Relaxed structures: Im-3m Li(100) on I41/amd WB(001)

4 cells of Li(100) on 5 of WB(001), with [010] along [2-10]; the film is strained by +0.5% and +0.5% in the plane and −0.7% along its normal. The learned potential PET-MAD placed the film on the substrate, for up to three pairs of terminations. DFT then relaxed up to 6 Å on each side of the interface, with the rest of the substrate held and the rest of the film rigid, and the same atoms of each slab alone.

The interface (B30Li28W30), relaxed in r2SCAN+rVV10:
88
Lattice="3.1234 6.2467 0 -6.2467 3.1234 0 0 0 35.84" pbc="T T F"
B -4.686 3.122 7.04
B -1.562 3.122 7.04
B 1.561 3.122 7.04
B -1.562 6.245 7.04
B 1.561 6.245 7.04
W -0.001 1.559 7.526
W -3.124 4.683 7.526
W -0.001 4.683 7.526
W -3.124 7.806 7.526
W -0.001 7.806 7.526
W -4.686 3.121 9.345
W -1.563 3.121 9.345
W 1.561 3.121 9.345
W -1.563 6.244 9.345
W 1.561 6.244 9.345
B -0.002 1.56 9.978
B -3.126 4.683 9.978
B -0.002 4.683 9.978
B -3.126 7.807 9.978
B -0.002 7.807 9.978
B -1.563 1.56 11.064
B -4.686 4.684 11.064
B -1.563 4.684 11.064
B 1.561 4.684 11.064
B -1.563 7.807 11.064
W -3.125 3.122 11.761
W -0.002 3.122 11.761
W -3.125 6.246 11.761
W -0.002 6.246 11.761
W 3.121 6.246 11.761
W -1.563 1.56 13.524
W -4.689 4.678 13.53
W -1.568 4.682 13.517
W 1.565 4.686 13.517
W -1.562 7.814 13.53
B -6.245 3.122 14.231
B -3.129 3.122 14.231
B -0.002 3.123 14.214
B -3.125 6.246 14.218
B -0.002 6.245 14.214
B -3.121 1.563 15.302
B -0.006 1.558 15.302
B -3.128 4.688 15.299
B -0.002 4.684 15.292
B -3.122 7.803 15.299
W -1.562 3.134 15.938
W 1.55 3.126 15.94
W -1.553 6.242 15.94
W 1.559 6.234 15.938
W -4.687 3.122 15.985
W -0.014 1.568 17.767
W -3.123 4.695 17.759
W -0.002 4.684 17.819
W -3.127 7.796 17.759
W 0.011 7.8 17.767
B -1.579 3.14 18.234
B 1.544 3.108 18.238
B 1.575 6.228 18.234
B -1.548 6.26 18.238
B -4.687 3.122 18.402
Li -0.151 0.157 20.064
Li -0.438 2.939 20.129
Li -2.975 2.964 20.064
Li 1.729 4.26 20.128
Li -4.518 4.856 20.073
Li -1.733 5.109 20.129
Li 0.435 6.43 20.129
Li -1.731 7.636 20.073
Li -1.563 1.562 22.5
Li -4.686 3.125 22.545
Li -0.002 4.686 22.515
Li -3.125 6.25 22.503
Li 0.78 2.345 24.457
Li -2.344 3.907 24.457
Li 2.341 5.468 24.457
Li -0.782 7.03 24.457
Li -1.563 1.566 26.13
Li -4.687 3.127 26.13
Li -0.002 4.689 26.13
Li -3.125 6.251 26.13
Li 0.78 2.35 27.789
Li -2.343 3.912 27.789
Li 2.342 5.474 27.789
Li -0.781 7.036 27.789
Li -1.564 1.569 29.625
Li -4.687 3.131 29.625
Li -0.002 4.693 29.625
Li -3.125 6.255 29.625

The strained slab of Im-3m Li(100) alone (Li28), relaxed in r2SCAN+rVV10:
28
Lattice="3.1234 6.2467 0 -6.2467 3.1234 0 0 0 24" pbc="T T F"
Li -1.564 1.572 6.354
Li -4.688 3.134 6.354
Li -0.003 4.696 6.354
Li -3.126 6.257 6.354
Li 0.778 2.352 8.264
Li -2.345 3.914 8.264
Li 2.34 5.476 8.264
Li -0.783 7.037 8.264
Li -1.564 1.571 10.081
Li -4.687 3.132 10.081
Li -0.002 4.694 10.08
Li -3.126 6.256 10.08
Li 0.779 2.35 12.001
Li -2.345 3.912 12.001
Li 2.341 5.474 12.001
Li -0.783 7.035 12.001
Li -1.564 1.571 13.674
Li -4.688 3.133 13.674
Li -0.003 4.694 13.674
Li -3.126 6.256 13.674
Li 0.779 2.356 15.333
Li -2.344 3.917 15.333
Li 2.341 5.479 15.333
Li -0.782 7.041 15.333
Li -1.564 1.575 17.169
Li -4.688 3.136 17.169
Li -0.003 4.698 17.169
Li -3.126 6.26 17.169
